Relaxed crystal structures

Co2Fe2VO6(PO4) (C2), relaxed in r2SCAN+U:
{"group": "C2", "cell": {"a": 7.739, "b": 7.698, "c": 7.211, "beta": 120.75}, "sites": [["Co", "4c", 0.2407, 0.375, 0.2397], ["Fe", "4c", -0.0075, 0.6281, 0.247], ["P", "2a", 0, 1.0028, 0], ["V", "2b", 0, 0.2408, 0.5], ["O", "2a", 0, 0.528, 0], ["O", "2b", 0, 0.732, 0.5], ["O", "4c", 0.1845, 0.1223, 0.1235], ["O", "4c", 0.9609, 0.8855, 0.148], ["O", "4c", 0.018, 0.3717, 0.3213], ["O", "4c", 0.7926, 0.1111, 0.3825]]}

Co2Mn2VO6(PO4) (C2), relaxed in r2SCAN+U:
{"group": "C2", "cell": {"a": 7.532, "b": 7.985, "c": 7.023, "beta": 120.11}, "sites": [["Co", "4c", 0.2425, 0.375, 0.2391], ["Mn", "4c", 0.9919, 0.6249, 0.2472], ["P", "2a", 0, 0.0094, 0], ["V", "2b", 0, 0.2325, 0.5], ["O", "2a", 0, 0.5294, 0], ["O", "2b", 0, 0.7274, 0.5], ["O", "4c", 0.1878, 0.1283, 0.1177], ["O", "4c", 0.9686, 0.8968, 0.1575], ["O", "4c", 0.0119, 0.3585, 0.3143], ["O", "4c", 0.7871, 0.1047, 0.3869]]}

Co2Fe6VO8(PO4)3 (C2), relaxed in r2SCAN+U:
{"group": "C2", "cell": {"a": 7.672, "b": 7.648, "c": 12.429, "beta": 88.91}, "sites": [["Fe", "4c", 0.1228, 0.375, 0.1245], ["Fe", "4c", 0.8726, 0.6247, 0.1242], ["Co", "4c", 0.3682, 0.3823, 0.3693], ["Fe", "4c", 0.6161, 0.6293, 0.3726], ["P", "2a", 0, -0.0002, 0], ["P", "4c", 0.2437, 0.7524, 0.2498], ["V", "2b", 0, 0.5168, 0.5], ["O", "2a", 0, 0.5122, 0], ["O", "4c", 0.2441, 0.2331, 0.2468], ["O", "2b", 0, 0.026, 0.5], ["O", "4c", 0.1254, 0.1194, 0.0605], ["O", "4c", 0.8887, 0.8817, 0.074], ["O", "4c", 0.1197, 0.6319, 0.1889], ["O", "4c", 0.3569, 0.8685, 0.1761], ["O", "4c", 0.3685, 0.6336, 0.3124], ["O", "4c", 0.1327, 0.8718, 0.3238], ["O", "4c", 0.6052, 0.8857, 0.4103], ["O", "4c", 0.3499, 0.1465, 0.4401]]}

Co4VO6(PO4) (C2), relaxed in r2SCAN+U:
{"group": "C2", "cell": {"a": 7.672, "b": 7.686, "c": 7.052, "beta": 119.38}, "sites": [["Co", "4c", 0.2387, 0.375, 0.2344], ["Co", "4c", 0.9933, 0.6256, 0.2487], ["P", "2a", 0, 0.0056, 0], ["V", "2b", 0, 0.2362, 0.5], ["O", "2a", 0, 0.5396, 0], ["O", "2b", 0, 0.7166, 0.5], ["O", "4c", 0.1837, 0.126, 0.1179], ["O", "4c", 0.962, 0.8877, 0.1528], ["O", "4c", 0.0174, 0.368, 0.3166], ["O", "4c", 0.7937, 0.1064, 0.3852]]}

CoSnO3 (R3c), relaxed in r2SCAN+U:
{"group": "R3c", "cell": {"a": 5.285, "c": 13.996}, "sites": [["Co", "6a", 0, 0, 0.286], ["Sn", "6a", 0, 0, -0.0012], ["O", "18b", 0.0382, 0.3601, 0.0656]]}

Co2Fe6V3O16(PO4) (C2), relaxed in r2SCAN+U:
{"group": "C2", "cell": {"a": 7.809, "b": 7.768, "c": 12.567, "beta": 88.05}, "sites": [["Co", "4c", 0.1209, 0.375, 0.1177], ["Fe", "4c", 0.8683, 0.6284, 0.1208], ["Fe", "4c", 0.3745, 0.3783, 0.3718], ["Fe", "4c", 0.6236, 0.6282, 0.3727], ["P", "2a", 0, 0.0027, 0], ["V", "4c", 0.2471, 0.7445, 0.2457], ["V", "2b", 0, 0.5103, 0.5], ["O", "2a", 0, 0.5264, 0], ["O", "4c", 0.2479, 0.2299, 0.2437], ["O", "2b", 0, 0.0323, 0.5], ["O", "4c", 0.1219, 0.1215, 0.0605], ["O", "4c", 0.8867, 0.8854, 0.0725], ["O", "4c", 0.1023, 0.6146, 0.1865], ["O", "4c", 0.359, 0.8736, 0.1596], ["O", "4c", 0.3912, 0.6153, 0.3064], ["O", "4c", 0.1384, 0.875, 0.3334], ["O", "4c", 0.6115, 0.8814, 0.4132], ["O", "4c", 0.3582, 0.1402, 0.4376]]}

Co4Fe8V3O18(PO4)3 (C2), relaxed in r2SCAN+U:
{"group": "C2", "cell": {"a": 7.74, "b": 7.711, "c": 18.978, "beta": 100.16}, "sites": [["Co", "4c", 0.1632, 0.375, 0.0807], ["Co", "4c", 0.4877, 0.3807, 0.2408], ["Fe", "4c", 0.9126, 0.6253, 0.0805], ["Fe", "4c", 0.7357, 0.6271, 0.2431], ["Fe", "4c", 0.8298, 0.3785, 0.4131], ["Fe", "4c", 0.0794, 0.1286, 0.4138], ["P", "2a", 0, 0.0008, 0], ["P", "4c", 0.3249, 0.7513, 0.1618], ["V", "4c", 0.6589, 0.0123, 0.3274], ["V", "2b", 0, 0.7458, 0.5], ["O", "2a", 0, 0.5174, 0], ["O", "4c", 0.3271, 0.2307, 0.1607], ["O", "4c", 0.6609, 0.5267, 0.3269], ["O", "2b", 0, 0.2251, 0.5], ["O", "4c", 0.1443, 0.1197, 0.0402], ["O", "4c", 0.9115, 0.8821, 0.0486], ["O", "4c", 0.1814, 0.6319, 0.1215], ["O", "4c", 0.4146, 0.869, 0.1135], ["O", "4c", 0.469, 0.6324, 0.2028], ["O", "4c", 0.2377, 0.8696, 0.2111], ["O", "4c", 0.739, 0.8824, 0.2688], ["O", "4c", 0.4922, 0.1424, 0.2875], ["O", "4c", 0.8252, 0.1428, 0.3676], ["O", "4c", 0.5825, 0.883, 0.3877], ["O", "4c", 0.0786, 0.8741, 0.4402], ["O", "4c", 0.835, 0.6148, 0.459]]}

Co2Fe6VO8(PO4)3 (Pm), relaxed in r2SCAN+U:
{"group": "Pm", "cell": {"a": 7.465, "b": 6.491, "c": 7.507, "beta": 91.73}, "sites": [["Co", "2c", 0.5, 0.2495, 0], ["Fe", "2c", 0.0107, 0.2555, 0.4905], ["Fe", "1a", 0.1743, 0, 0.2191], ["Fe", "1a", 0.6616, 0, 0.2863], ["Fe", "1b", 0.8368, 0.5, 0.7819], ["Fe", "1b", 0.361, 0.5, 0.7015], ["V", "1a", 0.8806, 0, 0.8617], ["P", "1a", 0.3915, 0, 0.6283], ["P", "1b", 0.1345, 0.5, 0.124], ["P", "1b", 0.6303, 0.5, 0.3601], ["O", "1a", 0.4109, 0, 0.1467], ["O", "1a", 0.9079, 0, 0.3576], ["O", "1b", 0.5997, 0.5, 0.8562], ["O", "1b", 0.1212, 0.5, 0.6228], ["O", "1a", 0.6998, 0, -0.0008], ["O", "1a", 0.2222, 0, 0.5033], ["O", "1b", 0.3035, 0.5, 0.008], ["O", "1b", 0.8009, 0.5, 0.4812], ["O", "1a", 0.072, 0, 0.9824], ["O", "1a", 0.5605, 0, 0.5212], ["O", "1b", 0.9635, 0.5, 0.0092], ["O", "1b", 0.4635, 0.5, 0.47], ["O", "2c", 0.8721, 0.2114, 0.7256], ["O", "2c", 0.3842, 0.1904, 0.7511], ["O", "2c", 0.1414, 0.3089, 0.2464], ["O", "2c", 0.6347, 0.3091, 0.2379]]}

Co2Fe6VO8(PO4)3 (P1), relaxed in r2SCAN+U:
{"group": "P1", "cell": {"a": 7.425, "b": 6.501, "c": 7.516, "alpha": 90.49, "beta": 90.86, "gamma": 90.04}, "sites": [["Co", "1a", 0.5, 0.2495, 0], ["Fe", "1a", 0.5, 0.7506, -0.0001], ["Fe", "1a", 0.0089, 0.2537, 0.4911], ["Co", "1a", 0.0105, 0.742, 0.4886], ["Fe", "1a", 0.1673, 0.0009, 0.2192], ["Fe", "1a", 0.6621, -0.0016, 0.2858], ["Fe", "1a", 0.843, 0.5013, 0.7799], ["Fe", "1a", 0.3566, 0.4998, 0.704], ["V", "1a", 0.883, 0.0006, 0.86], ["P", "1a", 0.3868, -0.0016, 0.6281], ["P", "1a", 0.1298, 0.4985, 0.1249], ["P", "1a", 0.6313, 0.4999, 0.3611], ["O", "1a", 0.4074, -0.0026, 0.1459], ["O", "1a", 0.9091, 0.0013, 0.354], ["O", "1a", 0.6019, 0.5038, 0.8562], ["O", "1a", 0.1153, 0.4955, 0.6286], ["O", "1a", 0.7025, 0.0003, 0.0001], ["O", "1a", 0.2167, 0.9992, 0.505], ["O", "1a", 0.2992, 0.4973, 0.0067], ["O", "1a", 0.8035, 0.4987, 0.4792], ["O", "1a", 0.074, 0.002, 0.9801], ["O", "1a", 0.5574, -0.0021, 0.5195], ["O", "1a", 0.9588, 0.5005, 0.0117], ["O", "1a", 0.4633, 0.4998, 0.4733], ["O", "1a", 0.8692, 0.2103, 0.7263], ["O", "1a", 0.8775, 0.7898, 0.7203], ["O", "1a", 0.3826, 0.1898, 0.7519], ["O", "1a", 0.3758, 0.8088, 0.7485], ["O", "1a", 0.1377, 0.3094, 0.2466], ["O", "1a", 0.1356, 0.6899, 0.2491], ["O", "1a", 0.6331, 0.3082, 0.238], ["O", "1a", 0.6381, 0.6902, 0.2414]]}
